Relaxed surfaces of NaClO4 (Cmcm)

Miller indices refer to the conventional cell with roughly a = 7.0 Å, b = 6.5 Å, c = 7.0 Å. A slab's termination, or an adsorbate's site, needn't be the most stable one. Unless it was free, the lattice is the bulk crystal's, which may come from another functional.

A (100) slab (6 Cl, 6 Na and 24 O atoms), relaxed in r2SCAN:
36
Lattice="6.3748 0 0 0 7.0442 0 0 0 24.218" pbc="T T F"
O 0.088 1.761 7.451
O 6.287 5.283 7.451
O 1.902 0.597 8.457
Cl 1.037 1.761 8.527
O 1.902 2.925 8.457
O 4.473 4.119 8.457
Cl 5.338 5.283 8.527
O 4.473 6.448 8.457
Na 4.26 1.761 8.672
Na 2.115 5.283 8.672
O 0.309 1.761 9.786
O 6.066 5.283 9.786
O 3.371 1.761 10.936
O 3.004 5.283 10.936
O 5.072 0.593 12.109
Na 1.028 1.761 12.109
Cl 4.222 1.761 12.109
O 5.072 2.929 12.109
O 1.303 4.115 12.109
Cl 2.153 5.283 12.109
Na 5.346 5.283 12.109
O 1.303 6.451 12.109
O 3.371 1.761 13.282
O 3.004 5.283 13.282
O 0.309 1.761 14.432
O 6.066 5.283 14.432
Na 4.26 1.761 15.546
Na 2.115 5.283 15.546
Cl 1.037 1.761 15.691
Cl 5.338 5.283 15.691
O 1.902 0.597 15.761
O 1.902 2.925 15.761
O 4.473 4.119 15.761
O 4.473 6.448 15.761
O 0.088 1.761 16.767
O 6.287 5.283 16.767

A (010) slab (8 Cl, 8 Na and 32 O atoms), relaxed in r2SCAN:
48
Lattice="7.0509 0 0 0 7.0442 0 0 0 27.2195" pbc="T T F"
O 1.185 1.761 7.419
O 5.866 1.761 7.419
Cl 0 1.761 8.237
Na 3.525 1.761 8.322
O 3.525 4.109 8.435
O 3.525 6.457 8.435
O 0 0.587 9.102
O 0 2.935 9.102
Cl 3.525 5.283 9.269
Na 0 5.283 9.563
O 2.353 5.283 10.13
O 4.698 5.283 10.13
O 2.353 1.761 10.61
O 4.698 1.761 10.61
Na 0 1.761 11.369
Cl 3.525 1.761 11.462
O 0 4.115 11.759
O 0 6.451 11.759
O 3.525 0.593 12.313
O 3.525 2.929 12.313
Na 3.525 5.283 12.544
Cl 0 5.283 12.616
O 1.175 5.283 13.459
O 5.876 5.283 13.459
O 1.175 1.761 13.761
O 5.876 1.761 13.761
Cl 0 1.761 14.604
Na 3.525 1.761 14.675
O 3.525 4.115 14.907
O 3.525 6.451 14.907
O 0 0.593 15.46
O 0 2.929 15.46
Cl 3.525 5.283 15.758
Na 0 5.283 15.85
O 2.353 5.283 16.609
O 4.698 5.283 16.609
O 2.353 1.761 17.089
O 4.698 1.761 17.089
Na 0 1.761 17.656
Cl 3.525 1.761 17.951
O 0 4.109 18.118
O 0 6.457 18.118
O 3.525 0.587 18.784
O 3.525 2.935 18.784
Na 3.525 5.283 18.898
Cl 0 5.283 18.983
O 1.185 5.283 19.8
O 5.866 5.283 19.8

A (001) slab (4 Cl, 4 Na and 16 O atoms), relaxed in r2SCAN:
24
Lattice="4.7527 0 0 -0.4775 4.7286 0 0 0 27.7218" pbc="T T F"
O 2.974 3.289 7.392
O 3.75 0.639 8.506
O 0.259 3.796 8.506
Cl 3.566 3.944 8.526
Na 1.479 1.636 8.625
O 3.028 3.349 9.736
O 1.262 1.395 10.944
Cl 0.687 0.76 12.109
O 4 0.918 12.104
Na 2.814 3.113 12.086
O 0.512 4.072 12.104
O 1.257 1.39 13.278
O 3.019 3.339 14.443
O 3.764 0.656 15.617
Na 1.461 1.616 15.636
O 0.275 3.811 15.617
Cl 3.588 3.969 15.613
O 3.014 3.333 16.778
O 1.248 1.38 17.986
Na 2.796 3.093 19.097
Cl 0.71 0.785 19.196
O 4.016 0.933 19.216
O 0.525 4.089 19.216
O 1.301 1.439 20.33

A (201) slab (8 Cl, 8 Na and 32 O atoms), relaxed in r2SCAN:
48
Lattice="6.3748 0 0 -3.1874 7.8771 0 0 0 27.9532" pbc="T T F"
O 3.208 6.671 7.437
O -1.258 5.305 7.836
Cl -2.168 6.27 8.396
Na 0.993 6.337 8.573
O -1.373 7.419 8.818
O -0.085 2.126 9.028
O 4.456 0.643 9.338
O 3.509 5.715 9.549
Cl 5.336 1.614 9.969
Na 2.103 1.481 10.112
O 4.487 2.67 10.479
O 0.208 5.254 10.575
O -0.315 0.984 11.063
O 1.878 3.648 11.095
Cl 1.043 4.702 11.625
Na 4.225 4.715 11.597
O 3.018 0.49 12.127
O 1.907 5.728 12.161
O 0.179 4.182 12.664
O -1.886 6.822 12.672
Cl -1.032 7.87 13.183
Na 2.17 7.872 13.163
O 1.307 1.056 13.672
O 3.382 3.646 13.705
O -0.194 7.363 14.248
O 5.068 2.076 14.281
Na 1.017 3.136 14.791
Cl 4.219 3.139 14.77
O -1.302 4.187 15.281
O 3.009 6.827 15.29
O 3.357 2.642 15.826
O 1.28 5.28 15.793
Cl 2.145 6.307 16.328
Na -1.038 6.293 16.356
O 0.315 2.148 16.891
O 1.31 7.361 16.858
O 2.98 5.755 17.378
O 1.888 0.462 17.474
Na 4.272 1.651 17.841
Cl 1.038 1.518 17.985
O -0.321 5.294 18.404
O 1.919 2.489 18.615
O 0.085 1.005 18.925
O 4.56 3.59 19.135
Na 2.194 4.671 19.38
Cl -1.02 4.738 19.557
O -1.93 5.704 20.117
O -0.021 4.338 20.516
